Relaxed crystal structures

NiPt (P4/mmm), relaxed in r2SCAN:
{"group": "P4/mmm", "cell": {"a": 2.71, "c": 3.572}, "sites": [["Ni", "1a", 0, 0, 0], ["Pt", "1d", 0.5, 0.5, 0.5]]}

NiPt (P4/mmm), relaxed in OFR2:
{"group": "P4/mmm", "cell": {"a": 2.689, "c": 3.571}, "sites": [["Ni", "1a", 0, 0, 0], ["Pt", "1d", 0.5, 0.5, 0.5]]}

MnPtAl (P63/mmc), relaxed in r2SCAN:
{"group": "P6_3/mmc", "cell": {"a": 4.328, "c": 5.506}, "sites": [["Mn", "2a", 0, 0, 0], ["Pt", "2c", "1/3", "2/3", 0.25], ["Al", "2d", "1/3", "2/3", 0.75]]}

TaMnPt2 (I4/mmm), relaxed in r2SCAN:
{"group": "I4/mmm", "cell": {"a": 3.935, "c": 7.874}, "sites": [["Ta", "2a", 0, 0, 0], ["Mn", "2b", 0, 0, 0.5], ["Pt", "4d", 0, 0.5, 0.25]]}

TaMnPt2 (P4/mmm), relaxed in r2SCAN:
{"group": "P4/mmm", "cell": {"a": 2.825, "c": 7.749}, "sites": [["Ta", "1a", 0, 0, 0], ["Mn", "1b", 0, 0, 0.5], ["Pt", "2h", 0.5, 0.5, 0.2558]]}

U2Pt3Al (P63/mmc), relaxed in r2SCAN:
{"group": "P6_3/mmc", "cell": {"a": 5.619, "c": 8.051}, "sites": [["U", "4f", "1/3", "2/3", 0.0787], ["Pt", "6h", 0.8303, 0.6606, 0.25], ["Al", "2a", 0, 0, 0]]}

U2Pt3Al (C2/m), relaxed in r2SCAN:
{"group": "C2/m", "cell": {"a": 10.161, "b": 4.212, "c": 5.582, "beta": 94.92}, "sites": [["U", "4i", 0.3086, 0, 0.2821], ["Pt", "4i", 0.6068, 0, 0.2014], ["Pt", "2c", 0, 0, 0.5], ["Al", "2a", 0, 0, 0]]}
